Relaxed point defects in ZnIn2SnSb4 (I-42m)

Each is one defect in a periodic cell, named by the atoms that it adds and removes. Nearby atoms may have rearranged, and its site needn't be the most stable one. Unless it was free, the lattice is the bulk crystal's, which may come from another functional.

Hf in place of one In atom (HfIn11Sb24Sn6Zn6, charge -1, atomic moments summing to 1.1 μB), relaxed in r2SCAN:
48
Lattice="3.215 -9.645 -6.4595 3.215 9.645 -6.4595 9.645 -3.215 6.4595" pbc="T T T"
In 6.427 -3.221 -9.698
In 9.597 0.006 -9.671
Sb 4.73 1.741 -8.075
Sb 4.744 -4.737 -8.006
Sb 8.107 -1.711 -7.998
Sn 6.435 -6.448 -6.462
Zn 3.222 -3.201 -6.476
Zn 9.655 -3.244 -6.493
Sn 6.386 -0.004 -6.481
Sn 6.44 6.444 -6.431
Sb 4.686 -8.108 -4.883
Sb 8.132 -4.729 -4.913
Sb 14.538 -4.749 -4.91
Sb 4.749 -1.712 -4.882
Sb 11.153 -1.701 -4.929
Sb 8.13 1.67 -4.931
Sb 4.731 4.731 -4.907
In 6.447 3.2 -3.264
Hf 3.232 -6.413 -3.217
In 9.64 -6.429 -3.244
In 6.431 -3.244 -3.213
In 12.833 -3.218 -3.249
In 3.232 -0.005 -3.231
In 9.632 -0.018 -3.246
Sb 7.96 -7.967 -1.566
Sb 11.334 -4.911 -1.554
Sb 4.931 1.526 -1.565
Sb 11.333 1.518 -1.57
Sb 7.966 4.889 -1.574
Sb 11.335 -11.329 -1.547
Sb 4.897 -4.936 -1.509
Sb 1.54 -1.516 -1.535
Sb 7.946 -1.528 -1.543
Sn 9.652 -9.627 0.013
Zn 6.479 -6.45 0.024
Sn 9.645 -3.217 -0.002
Zn 6.429 -0.001 -0.006
Zn 12.849 0 -0.011
Sn 9.653 3.205 -0.022
Zn 12.852 6.417 -0.009
Sb 7.962 1.527 1.548
Sb 11.379 -7.947 1.577
Sb 7.96 -4.902 1.579
Sb 4.888 -1.485 1.576
Sb 11.344 -1.524 1.557
In 9.675 -6.417 3.241
In 6.427 -3.191 3.222
In 9.652 0.005 3.228

Hf in place of one In atom (HfIn11Sb24Sn6Zn6, atomic moments summing to 0.6 μB), relaxed in r2SCAN:
48
Lattice="3.215 -9.645 -6.4595 3.215 9.645 -6.4595 9.645 -3.215 6.4595" pbc="T T T"
In 6.417 -3.216 -9.694
In 9.621 -0.001 -9.672
Hf 6.439 3.203 -9.677
Sb 4.74 -4.749 -8.012
Sb 8.11 -1.706 -8.008
Sb 4.758 1.681 -8.013
Sn 6.436 -6.443 -6.469
Zn 3.224 -3.209 -6.478
Zn 9.657 -3.231 -6.483
Sn 6.432 -0.024 -6.442
Zn 9.662 3.197 -6.446
Sn 6.419 6.439 -6.43
Sb 4.708 -8.119 -4.894
Sb 14.531 -4.753 -4.911
Sb 8.13 -4.743 -4.921
Sb 4.734 -1.704 -4.889
Sb 11.155 -1.684 -4.927
Sb 8.123 1.675 -4.9
Sb 4.722 4.733 -4.9
In 12.834 -3.208 -3.258
In 9.642 -6.43 -3.24
In 6.436 -3.245 -3.239
In 3.218 0 -3.226
In 9.632 -0.024 -3.227
In 6.429 3.21 -3.244
In 12.875 3.217 -3.203
Sb 11.321 -11.34 -1.552
Sb 7.953 -7.957 -1.564
Sb 11.336 -4.901 -1.553
Sb 4.915 1.522 -1.559
Sb 11.329 1.51 -1.556
Sb 7.962 4.887 -1.564
Sb 4.882 -4.918 -1.527
Sb 7.941 -1.55 -1.54
Sb 1.533 -1.521 -1.538
Sn 9.644 -9.629 -0.004
Sn 9.645 -3.224 0
Zn 6.425 -0.007 -0.005
Zn 12.849 -0.013 0.007
Sn 9.642 3.198 -0.011
Zn 12.837 6.412 -0.018
Sb 11.367 -7.969 1.593
Sb 7.967 -4.918 1.563
Sb 4.891 -1.511 1.567
Sb 11.326 -1.535 1.562
Sb 7.952 1.519 1.551
In 6.429 -3.216 3.222
In 9.637 -0.004 3.231

Hf in place of one In atom (HfIn31Sb64Sn16Zn16, charge +1), relaxed in r2SCAN:
128
Lattice="12.86 12.86 0 -12.86 12.86 0 0 12.86 12.919" pbc="T T T"
Zn 6.434 6.45 0.001
Sn -3.211 9.644 0.01
Sn 3.217 9.637 0.004
Zn -6.424 12.873 0.008
Zn 0.002 12.87 0.009
Sn -3.212 16.072 0.008
Sn 3.213 16.069 0.006
Zn -0.003 19.299 0.007
Zn 6.43 19.291 0.003
Sn -3.216 22.502 0.002
Sn 3.216 22.493 0.006
Sb -1.542 4.872 1.538
Sb -7.955 11.331 1.546
Sb -7.942 17.756 1.548
Sb 4.9 17.761 1.55
Sb -4.899 7.952 1.558
Sb 1.529 7.957 1.563
Sb -1.524 11.332 1.554
Sb 4.901 11.328 1.551
Sb -11.341 14.427 1.585
Sb -4.893 14.385 1.561
Sb 1.531 14.387 1.562
Sb 7.941 14.386 1.561
Sb -1.524 17.759 1.553
Sb -4.895 20.818 1.562
Sb 1.531 20.813 1.562
Sb -1.523 24.185 1.552
Hf -0.001 3.251 3.233
In 0.001 9.647 3.234
In 6.428 9.641 3.227
In -3.214 12.856 3.237
In 3.212 12.855 3.231
In 9.63 12.852 3.21
In -6.423 16.066 3.234
In -0.002 16.07 3.233
In 6.414 16.076 3.236
In -9.628 19.287 3.217
In -3.214 19.284 3.232
In 3.213 19.284 3.237
In -0.007 22.49 3.233
In 6.428 22.498 3.242
In 9.638 19.299 3.256
In 3.22 25.692 3.257
Sb -1.693 8.129 4.921
Sb -4.748 11.172 4.905
Sb 1.679 11.175 4.905
Sb -8.114 14.541 4.913
Sb -1.692 14.546 4.915
Sb 4.732 14.544 4.916
Sb -11.196 17.607 4.926
Sb -4.743 17.597 4.904
Sb 1.681 17.6 4.904
Sb 8.108 17.594 4.907
Sb -8.123 20.975 4.922
Sb -1.693 20.97 4.917
Sb 4.741 20.969 4.918
Sb -4.745 24.035 4.907
Sb 1.683 24.009 4.91
Sb -1.639 27.411 4.892
Zn 3.206 9.657 6.457
Sn -0.004 12.859 6.464
Sn 6.423 12.858 6.461
Zn -3.211 16.082 6.46
Zn 3.213 16.088 6.458
Zn 9.633 16.081 6.464
Sn -6.425 19.283 6.46
Sn 0.001 19.285 6.463
Sn 6.431 19.286 6.47
Sn 12.827 19.304 6.5
Zn -3.213 22.512 6.457
Zn 3.228 22.503 6.471
Zn 9.635 22.52 6.47
Sn 0.029 25.697 6.486
Sn 6.431 25.712 6.469
Zn 3.236 28.917 6.478
Sb -1.684 11.172 8.019
Sb -4.736 14.544 8.008
Sb 1.692 14.545 8.004
Sb -8.113 17.604 8.02
Sb -1.683 17.599 8.017
Sb 4.745 17.599 8.018
Sb -11.168 20.979 8.019
Sb -4.74 20.976 8.007
Sb 1.691 20.972 8.009
Sb 8.119 20.975 8.013
Sb -8.115 24.024 8.017
Sb -1.688 24.03 8.024
Sb 4.748 24.03 8.023
Sb -4.741 27.396 8.009
Sb 1.695 27.407 8.026
Sb -1.699 30.448 8.036
In 3.208 12.853 9.684
In 0.004 16.072 9.684
In 6.434 16.078 9.69
In -3.214 19.283 9.684
In 3.219 19.289 9.69
In 9.63 19.288 9.703
In -6.432 22.497 9.692
In 0.012 22.501 9.694
In 6.43 22.5 9.695
In 12.849 22.502 9.699
In -3.219 25.715 9.701
In 3.217 25.704 9.701
In 9.638 25.707 9.69
In -0.002 28.928 9.707
In 6.427 28.918 9.688
In 3.207 32.138 9.701
Sb -1.519 14.374 11.352
Sb -4.91 17.76 11.365
Sb 1.52 17.766 11.368
Sb -7.96 20.809 11.364
Sb -1.536 20.819 11.359
Sb 4.899 20.816 11.363
Sb -11.329 24.187 11.377
Sb -4.911 24.184 11.38
Sb 1.523 24.189 11.386
Sb 7.953 24.189 11.376
Sb -7.958 27.234 11.357
Sb -1.533 27.239 11.37
Sb 4.897 27.245 11.364
Sb -4.909 30.617 11.386
Sb 1.52 30.618 11.384
Sb -1.534 33.671 11.367
Sn 3.233 16.088 12.898
Zn 0.006 19.317 12.908
Zn 6.421 25.719 12.914
Zn 12.856 25.712 12.915
Sn 9.622 28.893 12.891

Hf in place of one In atom (HfIn11Sb24Sn6Zn6, charge +1), relaxed in HSE06:
48
Lattice="3.215 -9.645 -6.4595 3.215 9.645 -6.4595 9.645 -3.215 6.4595" pbc="T T T"
In 6.416 -3.21 -9.689
In 9.657 -0.016 -9.658
Sb 4.748 -4.761 -8.023
Sb 8.106 -1.692 -8.013
Sb 4.802 1.668 -8.015
Sn 6.456 -6.399 -6.486
Zn 3.233 -3.196 -6.488
Zn 9.657 -3.229 -6.47
Sn 12.849 -0.033 -6.489
Zn 9.663 3.193 -6.452
Sn 6.469 -0.021 -6.432
Sn 6.384 6.449 -6.42
Sb 4.782 -8.097 -4.917
Sb 8.12 -4.757 -4.89
Sb 14.53 -4.758 -4.9
Sb 4.746 -1.67 -4.898
Sb 11.165 -1.668 -4.905
Sb 8.105 1.684 -4.885
Sb 4.733 4.745 -4.886
In 12.845 -3.206 -3.26
Hf 3.227 -6.435 -3.247
In 9.673 -6.428 -3.241
In 6.441 -3.215 -3.248
In 3.215 0.01 -3.234
In 9.627 -0.009 -3.224
In 6.423 3.218 -3.223
In 12.849 3.22 -3.207
In 9.645 6.415 -3.233
Sb 11.331 -11.331 -1.571
Sb 7.994 -7.965 -1.566
Sb 11.325 -4.868 -1.553
Sb 1.543 -1.537 -1.564
Sb 4.884 1.538 -1.555
Sb 11.305 1.534 -1.558
Sb 7.975 4.878 -1.558
Sb 4.845 -4.879 -1.545
Sb 7.954 -1.551 -1.545
Sn 9.645 -3.207 -0.004
Zn 6.425 0.005 -0.002
Zn 12.849 0.01 -0.002
Sn 9.645 3.213 -0.002
Zn 12.85 6.41 -0.012
Sb 11.309 -7.99 1.549
Sb 7.977 -4.894 1.548
Sb 4.89 -1.543 1.559
Sb 11.324 -1.543 1.551
Sb 7.974 1.535 1.551
In 9.648 0 3.213

Hf in place of one In atom (HfIn11Sb24Sn6Zn6, atomic moments summing to 0.6 μB), relaxed in HSE06:
48
Lattice="3.215 -9.645 -6.4595 3.215 9.645 -6.4595 9.645 -3.215 6.4595" pbc="T T T"
In 6.419 -3.216 -9.693
In 9.618 0.001 -9.675
Hf 6.435 3.206 -9.682
Sb 4.761 -4.772 -8.02
Sb 8.09 -1.685 -8.009
Sb 4.773 1.667 -8.013
Sn 6.439 -6.443 -6.468
Zn 3.227 -3.216 -6.485
Zn 9.652 -3.232 -6.485
Sn 6.423 -0.023 -6.437
Zn 9.661 3.198 -6.448
Sn 6.421 6.44 -6.428
Sb 4.728 -8.097 -4.897
Sb 8.118 -4.761 -4.913
Sb 14.525 -4.758 -4.903
Sb 4.747 -1.703 -4.882
Sb 11.164 -1.675 -4.923
Sb 8.108 1.662 -4.897
Sb 4.735 4.745 -4.897
In 12.839 -3.204 -3.257
In 9.646 -6.433 -3.24
In 6.436 -3.251 -3.237
In 3.222 -0.004 -3.227
In 9.634 -0.02 -3.227
In 6.43 3.211 -3.246
In 12.875 3.215 -3.203
Sb 11.302 -11.317 -1.552
Sb 7.967 -7.975 -1.57
Sb 11.322 -4.886 -1.559
Sb 4.897 1.54 -1.566
Sb 11.312 1.53 -1.554
Sb 7.978 4.871 -1.568
Sb 4.863 -4.904 -1.53
Sb 7.961 -1.568 -1.548
Sb 1.549 -1.54 -1.545
Sn 9.637 -9.627 0.001
Sn 9.648 -3.224 0.006
Zn 6.423 -0.011 -0.011
Zn 12.848 -0.013 0.005
Sn 9.642 3.203 -0.001
Zn 12.843 6.417 -0.021
Sb 11.349 -7.981 1.586
Sb 7.978 -4.906 1.569
Sb 4.878 -1.524 1.573
Sb 11.316 -1.547 1.572
Sb 7.961 1.527 1.554
In 6.429 -3.215 3.224
In 9.636 -0.005 3.23

Hf in place of one In atom (HfIn11Sb24Sn6Zn6, charge -1, atomic moments summing to 1.1 μB), relaxed in HSE06:
48
Lattice="3.215 -9.645 -6.4595 3.215 9.645 -6.4595 9.645 -3.215 6.4595" pbc="T T T"
In 6.427 -3.225 -9.696
In 9.593 0.015 -9.686
Sb 4.751 1.715 -8.065
Sb 4.763 -4.761 -8.01
Sb 8.089 -1.686 -8.009
Sn 6.434 -6.452 -6.452
Zn 9.648 -3.235 -6.493
Sn 6.391 -0.005 -6.472
Sb 4.688 -8.093 -4.887
Sb 14.524 -4.761 -4.899
Sb 8.119 -4.745 -4.907
Sb 4.762 -1.703 -4.88
Sb 11.166 -1.685 -4.927
Sb 8.115 1.657 -4.923
Sb 4.743 4.743 -4.907
In 6.446 3.205 -3.265
Hf 3.231 -6.419 -3.215
In 9.638 -6.432 -3.241
In 6.431 -3.247 -3.212
In 12.835 -3.209 -3.244
In 3.235 -0.009 -3.228
In 9.638 -0.015 -3.243
Sb 7.965 -7.981 -1.572
Sb 11.318 -4.893 -1.559
Sb 7.97 -1.547 -1.552
Sb 4.915 1.544 -1.57
Sb 11.317 1.542 -1.574
Sb 7.98 4.878 -1.577
Sb 11.318 -11.312 -1.546
Sb 4.88 -4.922 -1.527
Sb 1.556 -1.535 -1.541
Sn 9.654 -9.615 0.015
Zn 6.468 -6.445 0.016
Zn 12.866 -6.421 -0.018
Sn 3.23 -3.204 0.022
Sn 9.648 -3.215 0.004
Zn 6.43 -0.006 -0.011
Zn 12.847 -0.001 -0.015
Sn 9.65 3.21 -0.014
Zn 12.853 6.414 -0.012
Sb 11.379 -7.966 1.586
Sb 7.971 -4.889 1.579
Sb 4.878 -1.502 1.582
Sb 11.332 -1.539 1.567
Sb 7.972 1.536 1.552
In 9.68 -6.42 3.23
In 6.431 -3.19 3.223
In 9.651 0.002 3.232

B in place of one Zn atom (BIn32Sb64Sn16Zn15, charge +1), relaxed in r2SCAN:
128
Lattice="12.86 12.86 0 -12.86 12.86 0 0 12.86 12.919" pbc="T T T"
Sn -3.212 9.653 0.005
Zn 6.421 12.87 -0.001
Sn 9.695 16.023 0.037
Sn 3.216 16.07 0.007
Zn -6.425 19.305 0.014
Zn 0.009 19.289 -0.001
Sn 3.159 22.566 0.041
Sb -11.485 14.236 1.418
Sb -1.357 24.362 1.409
Sb -1.521 4.914 1.547
Sb -7.939 11.342 1.547
Sb -1.52 11.339 1.548
Sb 4.905 11.329 1.547
Sb -7.994 17.724 1.538
Sb -1.522 17.764 1.548
Sb 4.91 17.765 1.541
Sb -4.851 20.862 1.549
Sb -4.897 7.96 1.55
Sb 1.531 7.961 1.556
Sb -4.891 14.394 1.557
Sb 1.532 14.386 1.561
Sb 7.952 14.385 1.564
Sb 1.531 20.812 1.562
In 3.213 6.427 3.225
In -0.001 9.647 3.228
In 6.431 9.642 3.227
In -3.21 12.86 3.23
In 3.216 12.856 3.229
In 9.69 12.887 3.194
In 12.826 16.032 3.19
In -6.435 16.072 3.225
In -0.001 16.072 3.229
In 6.423 16.083 3.237
In -3.211 19.291 3.23
In 3.227 19.286 3.236
In 9.637 19.294 3.235
In 6.433 22.498 3.235
In 0.037 22.555 3.191
In 3.171 25.686 3.188
Sb -1.686 8.117 4.91
Sb -4.747 11.178 4.9
Sb 1.687 11.17 4.901
Sb -8.148 14.545 4.881
Sb 4.739 14.546 4.912
Sb -1.692 14.553 4.915
Sb -11.179 17.576 4.868
Sb -4.748 17.602 4.902
Sb 1.682 17.606 4.899
Sb 8.112 17.606 4.904
Sb -8.122 20.976 4.913
Sb -1.684 21.006 4.884
Sb 4.741 20.981 4.916
Sb -4.722 24.035 4.873
Sb 1.687 24.036 4.923
Sb -1.695 27.412 4.929
Zn -3.219 9.652 6.446
Sn 0.006 12.865 6.449
Zn -9.644 16.088 6.449
Zn 3.226 16.1 6.449
Zn 3.216 9.659 6.467
Sn -6.425 12.869 6.461
Sn 6.432 12.863 6.461
Zn -3.213 16.087 6.469
Zn 9.641 16.1 6.466
Sn -12.856 19.29 6.462
Sn -6.428 19.29 6.46
Sn 0.001 19.293 6.459
Sn 6.433 19.295 6.461
Zn -3.21 22.52 6.451
Zn 3.231 22.517 6.471
Sn -0.001 25.725 6.472
Sb -1.678 11.172 7.996
Sb -4.705 14.543 8.041
Sb 1.698 14.554 7.989
Sb -8.11 17.604 8.016
Sb -1.679 17.579 8.047
Sb 4.752 17.609 8.014
Sb -11.17 21.004 8.035
Sb -4.736 20.978 8.004
Sb 1.69 20.983 8.006
Sb 8.126 20.98 8.005
Sb -8.135 24.036 8.046
Sb -1.684 24.034 8.017
Sb 4.757 24.041 8.021
Sb -4.736 27.408 8.007
Sb 1.696 27.413 8.006
Sb -1.678 30.466 8.02
In 3.173 12.89 9.726
In 0.033 16.035 9.725
In 6.44 16.085 9.682
In -9.644 19.292 9.693
In -3.215 19.288 9.692
In 3.225 19.299 9.681
In 9.639 19.286 9.686
In -6.428 22.503 9.693
In 0.001 22.508 9.69
In 6.433 22.497 9.688
In 12.831 22.552 9.732
In -3.214 25.72 9.691
In 3.213 25.718 9.69
In 9.697 25.681 9.733
In 0.004 28.933 9.691
In 6.435 28.929 9.691
Sb -4.865 17.723 11.379
Sb 1.521 17.779 11.366
Sb -1.537 20.825 11.359
Sb 4.9 20.819 11.369
Sb -8.003 20.863 11.372
Sb -4.904 24.193 11.371
Sb 1.522 24.196 11.372
Sb 7.95 24.196 11.375
Sb -7.95 27.249 11.355
Sb -1.529 27.248 11.359
Sb 4.898 27.249 11.361
Sb -4.904 30.625 11.38
Sb 1.532 30.618 11.373
Sb -1.523 33.668 11.362
Sb -1.368 14.234 11.499
Sb -11.496 24.36 11.512
B 0.007 12.884 12.916
Sn 3.165 16.028 12.88
Zn -6.429 19.304 12.904
Zn -0.004 19.317 12.914
Sn 3.211 22.508 12.917
Sn 9.71 22.562 12.886
Zn -6.413 25.739 12.917
Zn 0.003 25.736 12.917
Sn -3.207 28.935 12.917

B in place of one Zn atom (BIn32Sb64Sn16Zn15, atomic moments summing to 0.5 μB), relaxed in r2SCAN:
128
Lattice="12.86 12.86 0 -12.86 12.86 0 0 12.86 12.919" pbc="T T T"
Zn 6.431 6.445 0.011
Sn -9.682 9.701 0.004
Zn -6.416 12.878 0
Sb -11.483 14.237 1.408
Sb -1.341 24.37 1.402
Sb -1.529 4.912 1.538
Sb -4.897 7.962 1.548
Sb -7.938 11.336 1.546
Sb -1.52 11.339 1.543
Sb 4.907 11.332 1.541
Sb -7.982 17.736 1.539
Sb -1.516 17.767 1.546
Sb 4.915 17.77 1.538
Sb -4.862 20.852 1.545
Sb 1.53 7.961 1.551
Sb -4.888 14.394 1.553
Sb 1.536 14.391 1.552
Sb 7.953 14.395 1.551
Sb 1.549 20.813 1.552
In -3.215 6.438 3.227
In 3.208 6.423 3.223
In -6.421 9.644 3.231
In -0.006 9.644 3.226
In 6.43 9.641 3.223
In -3.213 12.856 3.23
In 3.218 12.86 3.225
In 9.695 12.895 3.175
In 12.825 16.03 3.173
In -6.438 16.068 3.223
In 0.004 16.074 3.227
In 6.425 16.081 3.231
In -3.212 19.292 3.228
In 3.228 19.287 3.233
In 0.046 22.556 3.178
In 3.173 25.695 3.175
Sb -1.691 8.12 4.912
Sb -4.747 11.178 4.903
Sb 1.686 11.172 4.895
Sb -8.158 14.545 4.873
Sb 4.738 14.55 4.912
Sb -1.69 14.551 4.909
Sb -11.189 17.567 4.859
Sb -4.746 17.597 4.898
Sb 1.684 17.608 4.899
Sb 8.113 17.612 4.896
Sb -8.128 20.978 4.909
Sb -1.679 21.016 4.868
Sb 4.746 20.982 4.911
Sb -4.716 24.042 4.858
Sb 1.698 24.034 4.916
Sb -1.696 27.416 4.923
Zn -3.216 9.656 6.443
Zn -9.651 16.084 6.434
Zn 3.227 16.103 6.449
Zn -3.204 22.528 6.435
Zn 3.214 9.663 6.466
Sn -6.419 12.884 6.457
Sn 0.006 12.864 6.451
Sn 6.432 12.859 6.458
Zn -3.21 16.086 6.467
Zn 9.641 16.105 6.459
Sn -12.845 19.298 6.456
Sn -6.428 19.292 6.45
Sn -0.004 19.296 6.458
Sn 6.436 19.297 6.459
Zn 3.237 22.52 6.468
Sn 0.004 25.725 6.459
Sb -1.683 11.172 7.996
Sb -4.69 14.547 8.047
Sb 1.701 14.557 7.988
Sb -8.117 17.597 7.997
Sb -1.677 17.573 8.047
Sb 4.754 17.612 8.014
Sb -11.167 21.017 8.043
Sb -4.729 20.985 7.986
Sb 1.697 20.984 7.999
Sb 8.129 20.982 8.003
Sb -1.681 24.037 8.012
Sb 4.765 24.041 8.013
Sb -4.734 27.412 8
Sb 1.696 27.411 8.003
Sb -1.675 30.469 8.011
Sb -8.142 24.039 8.051
In 3.159 12.887 9.736
In 0.025 16.024 9.73
In -6.426 16.075 9.676
In 6.44 16.082 9.681
In -9.634 19.291 9.681
In -3.22 19.289 9.68
In 3.221 19.299 9.681
In 9.645 19.286 9.682
In -6.424 22.497 9.683
In 0.005 22.505 9.684
In 6.435 22.501 9.686
In 12.837 22.563 9.734
In -3.213 25.723 9.687
In 3.218 25.714 9.682
In 9.709 25.696 9.738
In 0.003 28.937 9.686
Sb -4.896 17.751 11.363
Sb 1.522 17.774 11.364
Sb -7.978 20.84 11.363
Sb -1.538 20.825 11.352
Sb 4.902 20.82 11.364
Sb -4.906 24.195 11.365
Sb 1.523 24.197 11.366
Sb 7.955 24.194 11.367
Sb -7.951 27.249 11.355
Sb 4.901 27.25 11.352
Sb -1.529 27.252 11.358
Sb -4.905 30.629 11.374
Sb 1.533 30.624 11.365
Sb -1.523 33.67 11.357
Sb -1.367 14.233 11.515
Sb -11.511 24.369 11.524
B 0.009 12.893 12.91
Sn -3.178 16.039 12.915
Sn 3.171 16.032 12.892
Zn -6.423 19.309 12.9
Zn -0.007 19.315 12.91
Sn -3.213 22.513 12.915
Sn 3.212 22.508 12.914
Sn 9.709 22.562 12.898
Zn 0.004 25.736 12.913
Zn 6.427 25.733 12.909
Sn -3.207 28.942 12.916
Sn 3.223 28.937 12.916
Zn 0.015 32.16 12.915

B in place of one Zn atom (BIn12Sb24Sn6Zn5, charge +1), relaxed in HSE06:
48
Lattice="3.215 -9.645 -6.4595 3.215 9.645 -6.4595 9.645 -3.215 6.4595" pbc="T T T"
In 6.468 -3.145 -9.74
In 9.594 -0.037 -9.737
In 6.386 3.173 -9.747
Sb 4.752 -4.705 -8.061
Sb 8.083 -1.664 -7.977
Sb 4.752 1.671 -8.01
Sn 6.368 -6.462 -6.527
Zn 9.608 -3.261 -6.455
Zn 3.227 3.227 -6.468
Sn 6.39 0 -6.424
Sn 12.879 -0.046 -6.416
Sn 6.406 6.478 -6.413
Sb 4.591 -8.261 -5.067
Sb 14.709 -4.574 -5.053
Sb 8.035 -4.819 -4.899
Sb 4.697 -1.679 -4.854
Sb 11.148 -1.7 -4.901
Sb 8.1 1.674 -4.907
Sb 4.756 4.757 -4.89
In 12.906 -3.178 -3.286
In 9.641 -6.441 -3.238
In 6.412 -3.222 -3.231
In 3.168 0.034 -3.178
In 9.628 -0.001 -3.234
In 6.441 3.212 -3.233
In 12.819 3.274 -3.188
In 9.708 6.385 -3.181
Sb 7.979 -8.025 -1.591
Sb 4.83 -4.885 -1.585
Sb 11.347 -4.883 -1.613
Sb 7.969 -1.554 -1.562
Sb 11.321 1.532 -1.562
Sb 4.903 1.538 -1.547
Sb 7.973 4.874 -1.542
Sb 11.485 -11.47 -1.396
Sb 1.382 -1.374 -1.394
Zn 6.419 -6.445 -0.042
Zn 12.849 -6.415 -0.016
Sn 9.679 -3.208 -0.034
B 0.009 0.006 -0.013
Zn 6.479 0.02 0.008
Sn 9.716 3.257 -0.015
Sb 7.978 -4.889 1.513
Sb 11.33 -1.535 1.55
Sb 11.3 -7.927 1.578
Sb 4.949 -1.538 1.599
Sb 8.031 1.559 1.588
In 9.68 -0.039 3.267

B in place of one Zn atom (BIn12Sb24Sn6Zn5, atomic moments summing to 0.5 μB), loosely relaxed in HSE06:
48
Lattice="3.215 -9.645 -6.4595 3.215 9.645 -6.4595 9.645 -3.215 6.4595" pbc="T T T"
In 9.592 -0.029 -9.752
In 6.389 3.173 -9.762
In 6.474 -3.152 -9.746
Sb 4.746 -4.707 -8.061
Sb 8.087 -1.658 -7.983
Sb 4.755 1.675 -8.011
Sn 6.357 -6.472 -6.525
Zn 9.617 -3.253 -6.462
Zn 3.237 3.239 -6.463
Zn 9.63 3.189 -6.491
Sn 6.386 -0.006 -6.419
Sb 4.578 -8.27 -5.067
Sb 14.71 -4.573 -5.051
Sb 8.043 -4.807 -4.925
Sb 11.155 -1.679 -4.909
Sb 8.097 1.671 -4.897
Sb 4.783 4.771 -4.897
Sb 4.69 -1.685 -4.843
In 12.9 -3.17 -3.294
In 9.624 -6.433 -3.243
In 6.415 -3.241 -3.231
In 3.147 0.024 -3.166
In 9.631 -0.008 -3.23
In 6.434 3.214 -3.228
Sb 7.916 -7.968 -1.611
Sb 4.886 -4.954 -1.6
Sb 11.347 -4.886 -1.612
Sb 7.964 -1.557 -1.556
Sb 11.326 1.541 -1.563
Sb 4.9 1.528 -1.543
Sb 7.984 4.88 -1.548
Sb 11.504 -11.47 -1.361
Sb 1.381 -1.358 -1.358
Sn 9.639 -9.659 -0.029
Zn 12.832 -6.433 -0.003
Sn 3.234 -3.182 -0.021
Sn 9.675 -3.216 -0.025
Zn 6.466 0.005 0.026
Sn 9.713 3.255 -0.008
Sb 7.974 -4.895 1.529
Sb 11.338 -1.528 1.544
Sb 11.277 -7.928 1.589
Sb 4.958 -1.55 1.621
Sb 8.028 1.557 1.597
In 9.626 -6.346 3.288
In 6.523 -3.239 3.295
In 9.67 -0.059 3.275
B 9.644 -3.215 6.446

B in place of one Zn atom (BIn12Sb24Sn6Zn5, charge -1), loosely relaxed in HSE06:
48
Lattice="3.215 -9.645 -6.4595 3.215 9.645 -6.4595 9.645 -3.215 6.4595" pbc="T T T"
In 6.481 -3.157 -9.754
Sb 4.741 -4.706 -8.064
Sb 8.092 -1.653 -7.989
Sb 4.759 1.678 -8.01
Sn 6.343 -6.483 -6.526
Zn 9.63 -3.239 -6.47
Zn 3.245 3.245 -6.457
Zn 9.626 3.182 -6.454
Sn 6.38 -0.016 -6.414
Sb 4.564 -8.282 -5.064
Sb 8.049 -4.798 -4.954
Sb 14.712 -4.57 -5.05
Sb 11.168 -1.662 -4.915
Sb 8.093 1.663 -4.883
Sb 4.804 4.785 -4.905
Sb 4.683 -1.695 -4.827
In 6.376 -9.668 -3.307
In 3.176 -6.473 -3.316
In 12.897 -3.164 -3.299
In 9.606 -6.423 -3.248
In 6.421 -3.264 -3.234
In 3.128 0.014 -3.157
In 9.638 -0.018 -3.224
In 6.426 3.219 -3.226
Sb 7.855 -7.908 -1.628
Sb 4.943 -5.021 -1.617
Sb 11.349 -4.889 -1.612
Sb 7.957 -1.56 -1.553
Sb 11.333 1.547 -1.56
Sb 7.992 4.888 -1.553
Sb 4.898 1.523 -1.542
Sb 11.522 -11.467 -1.332
Sb 1.378 -1.341 -1.326
Sn 9.617 -9.631 -0.099
Sn 3.271 -3.196 -0.088
Zn 12.82 -6.448 0.008
Sn 9.67 -3.223 -0.022
Zn 6.451 -0.005 0.036
Sn 9.708 3.255 -0.002
B 12.846 6.422 -0.018
Sb 11.343 -1.525 1.539
Sb 11.261 -7.928 1.599
Sb 7.976 -4.895 1.55
Sb 4.966 -1.555 1.638
Sb 8.02 1.555 1.606
In 9.648 -6.328 3.304
In 6.544 -3.215 3.31
In 9.662 -0.074 3.28
